Relaxed surfaces of Ca6In2NF (Fm-3m)

Miller indices refer to the conventional cell with roughly a = 10.0 Å. A slab's termination, or an adsorbate's site, needn't be the most stable one. Unless it was free, the lattice is the bulk crystal's, which may come from another functional.

A (111) slab (24 Ca, 4 F, 8 In and 4 N atoms, net moment 6.5 μB), relaxed in r2SCAN:
40
Lattice="6.9898 0 0 0 12.1066 0 0 0 26.4342" pbc="T T F"
F 0 4.026 7.99
Ca 0 2.038 9.004
In 3.495 1.955 9.044
Ca 1.734 5.025 8.98
Ca 5.255 5.025 8.98
Ca 3.495 8.001 9.006
In 0 8.137 8.999
Ca 1.698 11.134 9.064
Ca 5.292 11.134 9.064
N 0 0.009 10.319
N 3.495 6.048 10.252
Ca 1.668 1 11.75
Ca 5.322 1 11.75
Ca 3.495 4.118 11.702
Ca 1.808 7.009 11.705
Ca 5.182 7.009 11.705
In 3.495 10.089 11.771
Ca 0 10.185 11.778
In 0 4.046 11.859
F 3.495 2.01 13.221
F 0 8.079 13.213
In 3.495 6.043 14.575
In 0 0 14.663
Ca 1.687 3.08 14.729
Ca 5.303 3.08 14.729
Ca 0 5.971 14.732
Ca 1.827 9.089 14.684
Ca 5.162 9.089 14.684
Ca 3.495 12.011 14.656
N 3.495 10.08 16.115
N 0 4.04 16.182
In 3.495 1.952 17.435
Ca 0 2.088 17.429
In 0 8.134 17.39
Ca 3.495 8.051 17.431
Ca 1.797 11.061 17.37
Ca 5.193 11.061 17.37
Ca 1.761 5.064 17.455
Ca 5.229 5.064 17.455
F 3.495 6.063 18.444

A (110) slab (18 Ca, 3 F, 6 In and 3 N atoms, net moment 2.6 μB), relaxed in r2SCAN:
30
Lattice="6.9898 0 0 0 9.885 0 0 0 25.3679" pbc="T T F"
Ca 1.732 0 7.579
Ca 5.257 0 7.579
N 0 0 9.079
In 3.495 2.324 9.209
Ca 0 2.528 9.2
Ca 0 7.357 9.2
In 3.495 7.561 9.209
F 0 4.943 9.53
Ca 1.636 0 10.879
Ca 5.354 0 10.879
Ca 1.823 4.943 10.979
Ca 5.166 4.943 10.979
F 3.495 0 12.684
In 0 2.449 12.684
Ca 3.495 2.572 12.684
N 3.495 4.943 12.684
Ca 3.495 7.313 12.684
In 0 7.436 12.684
Ca 1.823 4.943 14.389
Ca 5.166 4.943 14.389
Ca 1.636 0 14.488
Ca 5.354 0 14.488
F 0 4.943 15.838
In 3.495 2.324 16.159
Ca 0 2.528 16.168
Ca 0 7.357 16.168
In 3.495 7.561 16.159
N 0 0 16.289
Ca 1.732 0 17.789
Ca 5.257 0 17.789

A (100) slab (18 Ca, 3 F, 6 In and 3 N atoms, net moment 0.7 μB), relaxed in r2SCAN with the first 10 atoms held:
30
Lattice="6.9898 0 0 0 6.9898 0 0 0 27.473" pbc="T T F"
In 3.495 0 12.549
In 0 3.495 12.549
Ca 3.495 3.495 12.453
Ca 0 0 12.646
N 0 0 15.02
Ca 1.679 1.679 15.02
Ca 5.311 1.679 15.02
F 3.495 3.495 15.02
Ca 1.679 5.311 15.02
Ca 5.311 5.311 15.02
Ca 0 0 7.322
Ca 3.495 3.495 7.652
In 3.495 0 7.856
In 0 3.495 7.856
Ca 1.809 1.809 10.12
Ca 5.181 1.809 10.12
N 3.495 3.495 10.063
Ca 1.809 5.181 10.12
Ca 5.181 5.181 10.12
F 0 0 10.192
Ca 0 0 17.396
In 3.495 0 17.512
In 0 3.495 17.512
Ca 3.495 3.495 17.481
F 0 0 19.821
Ca 1.845 1.845 19.848
Ca 5.144 1.845 19.848
N 3.495 3.495 19.773
Ca 1.845 5.144 19.848
Ca 5.144 5.144 19.848

A (331) slab (30 Ca, 5 F, 10 In and 5 N atoms, net moment 5.1 μB), relaxed in r2SCAN with the first 19 atoms held:
50
Lattice="6.9898 0 0 3.4949 15.2339 0 0 0 27.3597" pbc="T T F"
In 6.99 4.811 11.979
Ca 3.495 4.905 11.957
Ca 5.311 12.443 12.046
Ca 8.669 12.443 12.046
F 3.495 2.405 12.546
Ca 1.816 7.601 13.046
Ca 5.174 7.601 13.046
In 0 0 13.113
Ca 6.99 15.14 13.135
N 6.99 12.829 13.68
In 3.495 10.423 14.247
Ca 6.99 10.517 14.225
Ca 1.679 2.822 14.313
Ca 5.311 2.822 14.313
F 6.99 8.018 14.814
Ca 5.311 13.214 15.314
Ca 8.669 13.214 15.314
Ca 6.99 5.518 15.403
In 3.495 5.612 15.381
Ca 1.75 1.163 7.596
Ca 5.239 1.163 7.596
In 3.495 3.917 8.618
Ca 6.99 3.855 8.626
N 6.99 1.521 9.057
Ca 3.495 14.32 9.74
In 6.99 14.498 9.71
Ca 1.802 6.807 9.807
Ca 5.187 6.807 9.807
F 3.495 12.093 10.626
Ca 1.653 1.928 10.815
Ca 5.336 1.928 10.815
In 6.99 9.527 10.883
Ca 3.495 9.684 10.906
N 3.495 7.264 11.326
N 6.99 3.165 16.035
Ca 6.99 0.767 16.443
In 3.495 0.854 16.42
Ca 5.128 8.469 16.562
Ca 8.852 8.469 16.562
F 3.495 13.551 16.734
Ca 1.763 3.648 17.581
Ca 5.226 3.648 17.581
Ca 3.495 11.317 17.604
In 6.99 11.132 17.66
N 3.495 8.929 18.306
In 6.99 6.623 18.714
Ca 3.495 6.467 18.791
F 3.495 4.24 18.898
Ca 5.225 9.265 19.779
Ca 8.754 9.265 19.779

A (221) slab (42 Ca, 7 F, 14 In and 7 N atoms, net moment 8.5 μB), relaxed in r2SCAN with the first 26 atoms held:
70
Lattice="6.9898 0 0 0 20.9693 0 0 0 28.1356" pbc="T T F"
Ca 1.816 8.714 12.324
Ca 5.174 8.714 12.324
F 3.495 3.495 12.388
N 0 13.98 12.388
Ca 1.816 19.245 12.453
Ca 5.174 19.245 12.453
Ca 3.495 1.074 13.244
In 0 1.165 13.212
In 3.495 11.65 13.212
Ca 0 11.741 13.18
F 0 9.32 14.036
Ca 1.679 14.539 13.971
Ca 5.311 14.539 13.971
N 3.495 19.804 14.036
Ca 1.679 4.1 14.1
Ca 5.311 4.1 14.1
Ca 3.495 17.566 14.827
Ca 0 6.899 14.892
In 3.495 6.99 14.859
In 0 17.474 14.859
Ca 1.816 20.364 15.619
Ca 5.174 20.364 15.619
N 0 4.66 15.683
Ca 1.816 9.925 15.748
Ca 5.174 9.925 15.748
F 3.495 15.145 15.683
Ca 1.753 1.693 7.595
Ca 5.237 1.693 7.595
Ca 0 4.477 8.302
In 3.495 4.542 8.313
N 0 2.205 9.003
Ca 1.791 7.53 9.187
Ca 5.199 7.53 9.187
In 3.495 0.046 9.91
In 0 10.452 9.945
Ca 3.495 10.395 9.969
Ca 0 20.843 9.952
Ca 1.653 2.819 10.704
Ca 5.336 2.819 10.704
N 3.495 8.152 10.654
Ca 1.69 13.4 10.859
Ca 5.3 13.4 10.859
F 0 18.732 11.086
In 0 5.803 11.508
Ca 3.495 5.882 11.54
In 3.495 16.223 11.614
Ca 0 16.378 11.641
Ca 0 2.291 16.412
In 3.495 2.374 16.405
Ca 3.495 12.741 16.542
In 0 12.855 16.458
F 0 20.868 16.986
Ca 1.755 5.271 17.253
Ca 5.234 5.271 17.253
N 3.495 10.503 17.412
Ca 1.634 15.797 17.372
Ca 5.356 15.797 17.372
In 0 8.214 18.036
Ca 3.495 8.187 18.101
Ca 0 18.74 18.102
In 3.495 18.564 18.175
F 3.495 5.976 18.483
Ca 1.727 11.145 18.888
Ca 5.262 11.145 18.888
N 0 16.45 19.058
In 3.495 14.21 19.711
Ca 0 14.063 19.81
F 0 11.859 20.142
Ca 1.731 16.945 20.485
Ca 5.258 16.945 20.485

A (111) slab (12 Ca, 2 F, 4 In and 2 N atoms, net moment 3.2 μB), relaxed in r2SCAN with the first 10 atoms held:
20
Lattice="6.9898 0 0 -3.4949 6.0533 0 0 0 25.0075" pbc="T T F"
N 0 0 10.364
Ca 1.679 0.969 11.735
Ca 5.311 0.969 11.735
Ca 3.495 4.114 11.735
In 0 4.036 11.79
F 3.495 2.018 13.217
In 0 0 14.644
Ca -1.679 3.066 14.7
Ca 1.679 3.066 14.7
Ca 0 5.974 14.7
F 0 4.036 8.023
Ca 0 2.029 9.025
Ca -1.738 5.039 9.025
Ca 1.738 5.039 9.025
In 3.495 2.018 9.069
N 0 4.036 16.156
Ca 0 2.067 17.413
Ca -1.705 5.02 17.413
Ca 1.705 5.02 17.413
In 3.495 2.018 17.454

A (531) slab (42 Ca, 7 F, 14 In and 7 N atoms, net moment 0.7 μB), relaxed in r2SCAN with the first 27 atoms held:
70
Lattice="12.1066 0 0 -2.0178 11.9373 0 0 0 28.2563" pbc="T T F"
Ca 2.987 5.661 11.72
N 8.071 3.411 12.056
Ca 1.048 1.16 12.392
Ca 7.102 1.28 12.457
Ca 0.079 7.136 12.523
In 6.053 7.162 12.474
F 4.036 10.914 12.891
In 4.036 2.729 13.309
Ca 10.01 2.755 13.26
Ca 2.987 8.61 13.325
Ca 9.041 8.731 13.391
N 2.018 6.48 13.727
Ca 7.102 4.23 14.063
Ca 1.048 4.35 14.128
In 0 10.232 14.144
Ca 6.132 10.205 14.194
F 0 2.046 14.562
Ca 3.957 5.825 14.931
In 10.089 5.798 14.98
Ca 9.041 11.68 14.996
Ca 2.987 11.8 15.062
N 8.071 9.55 15.398
Ca 1.048 7.3 15.734
In 8.071 1.364 15.815
Ca 7.102 7.42 15.799
Ca 2.097 1.338 15.864
F 6.053 5.116 16.233
Ca 4.17 9.824 7.667
F 10.079 1.363 8.316
Ca 6.975 11.341 8.43
Ca 1.066 11.428 8.461
N 5.996 9.169 8.845
In 6.016 0.892 9.159
Ca -0.029 1.111 9.288
Ca 5.004 7.038 9.254
F 4.175 4.82 9.868
Ca 7.945 8.509 9.924
Ca 3.065 2.609 9.982
Ca 9.023 2.561 9.958
In 2.069 8.631 9.973
N 2.003 0.383 10.284
Ca 5.106 10.009 10.829
Ca -0.967 10.115 10.836
In -0.002 4.046 10.908
Ca 6.077 4.025 10.918
F 9.957 7.932 11.349
Ca 1.915 11.692 11.628
Ca 9.09 5.565 11.737
In 8.098 11.564 11.66
Ca 4.991 2.856 16.593
Ca 10.047 8.939 16.586
Ca 11.091 3.052 16.748
In 4.045 8.871 16.675
N 4.015 0.639 17.145
Ca 8.164 4.465 17.442
Ca 7.137 10.28 17.447
In 2.006 4.447 17.531
Ca 0.957 10.392 17.453
F -0.102 8.21 17.57
Ca 3.961 11.917 18.198
In 0.014 0.202 18.34
Ca -0.955 6.095 18.327
Ca 4.793 6.084 18.576
N 10.119 3.894 18.883
In 8.077 7.41 18.898
Ca 3.134 1.696 19.039
Ca 9.204 1.707 19.161
In 6.211 2.954 19.655
Ca -0.023 3.248 19.906
Ca 8.803 4.765 20.633

A (311) slab (24 Ca, 4 F, 8 In and 4 N atoms, net moment 2.5 μB), relaxed in r2SCAN with the first 14 atoms held:
40
Lattice="6.9898 0 0 -3.4949 11.5912 0 0 0 26.9126" pbc="T T F"
Ca 3.495 10.579 11.893
Ca 1.679 4.804 12.01
Ca 5.311 4.804 12.01
In 0 10.537 11.981
N 0 6.322 12.726
Ca -1.679 7.841 13.442
Ca 1.679 7.841 13.442
In 0 2.107 13.471
Ca 3.495 2.066 13.558
F 3.495 9.484 14.216
Ca 0 5.31 14.874
In 3.495 5.269 14.961
Ca -1.679 11.126 14.99
Ca 1.679 11.126 14.99
Ca 0 1.26 7.672
In 3.495 1.095 7.792
Ca 3.495 4.501 8.69
F 0 8.697 8.685
Ca -1.771 10.005 9.042
Ca 1.771 10.005 9.042
In 0 4.081 9.281
N 3.495 11.581 9.663
Ca 0 7.247 10.408
Ca 1.698 1.502 10.515
Ca 5.291 1.503 10.515
In 3.495 7.37 10.523
F 3.495 3.086 11.401
N 3.495 1.09 15.761
Ca 1.752 2.595 16.36
Ca 5.239 2.595 16.36
Ca 3.494 8.378 16.411
In 0 8.456 16.516
F 0 4.363 17.064
Ca 3.496 0.119 17.888
Ca 1.845 5.888 17.885
Ca 5.143 5.888 17.884
In 3.497 11.565 17.914
N 3.495 7.417 18.52
Ca -1.88 8.89 19.246
Ca 1.881 8.891 19.246

A (211) slab (36 Ca, 6 F, 12 In and 6 N atoms, net moment 5.9 μB), relaxed in r2SCAN with the first 24 atoms held:
60
Lattice="6.9898 0 0 0 17.1214 0 0 0 29.1444" pbc="T T F"
Ca 1.816 12.785 12.515
Ca 5.174 12.785 12.515
Ca 1.679 4.336 12.594
Ca 5.311 4.336 12.594
Ca 3.495 10.043 13.484
In 0 1.427 13.563
Ca 3.495 1.371 13.642
N 0 5.707 13.563
In 0 9.987 13.563
F 0 14.268 13.563
Ca 1.679 7.078 14.533
Ca 5.311 7.078 14.533
Ca 1.816 15.75 14.612
Ca 5.174 15.75 14.612
Ca 0 4.336 15.502
N 3.495 0 15.581
In 3.495 4.28 15.581
F 3.495 8.561 15.581
In 3.495 12.841 15.581
Ca 0 12.785 15.66
Ca 1.816 1.371 16.551
Ca 5.174 1.371 16.551
Ca 1.679 10.043 16.629
Ca 5.311 10.043 16.629
In 3.495 1.547 7.723
Ca 0 1.832 7.661
Ca 1.675 15.925 8.519
Ca 5.314 15.925 8.519
Ca 3.495 4.78 9.095
N 0 0.156 9.402
In 0 12.985 9.526
Ca 3.495 12.921 9.613
In 0 4.296 9.719
Ca 1.706 1.47 10.542
Ca 5.284 1.47 10.542
Ca 1.796 10.08 10.582
Ca 5.194 10.08 10.582
N 3.495 11.417 11.441
Ca 0 15.811 11.424
In 3.495 7.202 11.473
In 3.495 15.721 11.467
Ca 0 7.002 11.57
F 3.495 2.763 11.729
F 0 3 17.508
In 0 15.623 17.49
In 0 7.062 17.59
Ca 3.495 7.063 17.594
Ca 3.495 15.683 17.599
N 0 11.393 17.678
Ca 1.852 4.34 18.592
Ca 5.138 4.34 18.592
Ca 1.756 12.789 18.561
Ca 5.234 12.789 18.561
F 3.495 14.072 19.155
N 3.495 5.73 19.478
In 3.495 9.879 19.542
Ca 0 9.891 19.567
Ca 1.833 7.086 20.471
Ca 5.157 7.086 20.471
F 0 8.197 21.149

A (310) slab (42 Ca, 7 F, 14 In and 7 N atoms, net moment 2 μB), relaxed in r2SCAN:
70
Lattice="9.885 0 0 0 15.6296 0 0 0 25.8996" pbc="T T F"
Ca 4.943 15.151 7.643
Ca 0 7.076 7.704
N 0 9.248 8.347
Ca 2.426 9.245 8.349
Ca 7.459 9.245 8.349
F 4.943 9.554 8.477
In 2.596 1.636 8.617
In 7.289 1.636 8.617
Ca 4.943 4.36 8.627
Ca 0 11.495 8.956
Ca 0 3.77 9.146
Ca 4.943 11.768 9.145
N 4.943 14.101 9.714
In 2.428 6.207 9.817
In 7.457 6.207 9.817
Ca 2.517 14.098 9.841
Ca 7.368 14.098 9.841
F 0 13.996 9.982
Ca 4.943 8.394 10.584
Ca 0 8.614 10.591
Ca 4.943 0.737 10.735
Ca 0 0.85 10.712
In 2.459 10.94 11.252
In 7.426 10.94 11.252
N 0 3.136 11.422
Ca 2.404 3.194 11.49
Ca 7.481 3.194 11.49
F 4.943 3.118 11.721
Ca 4.943 13.312 11.997
Ca 0 5.37 12.147
Ca 0 13.21 12.209
Ca 4.943 5.512 12.341
In 2.471 0 12.95
In 7.414 0 12.95
F 0 7.815 12.95
Ca 2.598 7.815 12.95
N 4.943 7.815 12.95
Ca 7.287 7.815 12.95
Ca 4.943 10.117 13.559
Ca 0 2.419 13.691
Ca 0 10.26 13.752
Ca 4.943 2.318 13.903
F 4.943 12.512 14.178
Ca 2.404 12.436 14.41
Ca 7.481 12.436 14.41
N 0 12.494 14.478
In 2.459 4.69 14.648
In 7.426 4.69 14.648
Ca 0 14.779 15.188
Ca 4.943 14.892 15.165
Ca 0 7.015 15.309
Ca 4.943 7.236 15.316
F 0 1.634 15.917
Ca 2.517 1.531 16.059
Ca 7.368 1.531 16.059
In 2.428 9.422 16.083
In 7.457 9.422 16.083
N 4.943 1.529 16.186
Ca 4.943 3.862 16.755
Ca 0 11.859 16.753
Ca 0 4.135 16.943
Ca 4.943 11.269 17.273
In 2.596 13.993 17.283
In 7.289 13.993 17.283
F 4.943 6.075 17.423
N 0 6.382 17.552
Ca 2.426 6.384 17.55
Ca 7.459 6.384 17.55
Ca 0 8.554 18.196
Ca 4.943 0.479 18.256

A (210) slab (30 Ca, 5 F, 10 In and 5 N atoms), relaxed in r2SCAN with the first 20 atoms held:
50
Lattice="9.885 0 0 -4.9425 11.0518 0 0 0 27.0473" pbc="T T F"
Ca 0 4.334 11.844
Ca 4.943 4.507 11.931
In -2.471 9.947 11.887
In 2.471 9.947 11.887
Ca 0 1.148 12.906
Ca -2.568 6.631 12.993
F 0 6.631 12.993
Ca 2.568 6.631 12.993
N 4.943 6.631 12.993
Ca 4.943 1.062 13.079
In 2.471 3.316 14.098
In 7.414 3.316 14.098
Ca 4.943 8.755 14.055
Ca 0 8.928 14.141
Ca 4.943 5.569 15.117
F 0 0 15.203
Ca 2.568 0 15.203
N 4.943 0 15.203
Ca 7.317 0 15.203
Ca 0 5.483 15.289
Ca 0 6.747 7.696
Ca 0 3.292 8.7
Ca -2.415 8.778 8.704
N 0 8.794 8.69
Ca 2.415 8.778 8.704
F 4.943 8.972 8.87
Ca 0 10.93 9.608
In -2.332 5.511 9.685
In 2.332 5.511 9.685
Ca 4.943 11.019 9.918
N 0 2.186 10.733
Ca 2.428 2.24 10.842
Ca 7.457 2.24 10.842
Ca 4.943 7.606 10.802
Ca 0 7.848 10.815
F 4.943 2.072 10.926
Ca 4.943 2.17 16.235
Ca 0 2.338 16.257
In -2.428 7.748 16.327
In 2.428 7.748 16.327
F 4.943 4.332 17.084
Ca 2.533 4.483 17.415
Ca 7.352 4.483 17.415
Ca 0 10.093 17.373
N 0 4.451 17.542
Ca 4.943 9.647 17.669
In 2.398 1.184 18.223
In 7.487 1.184 18.223
Ca 0 6.578 18.381
Ca 0 3.09 19.429
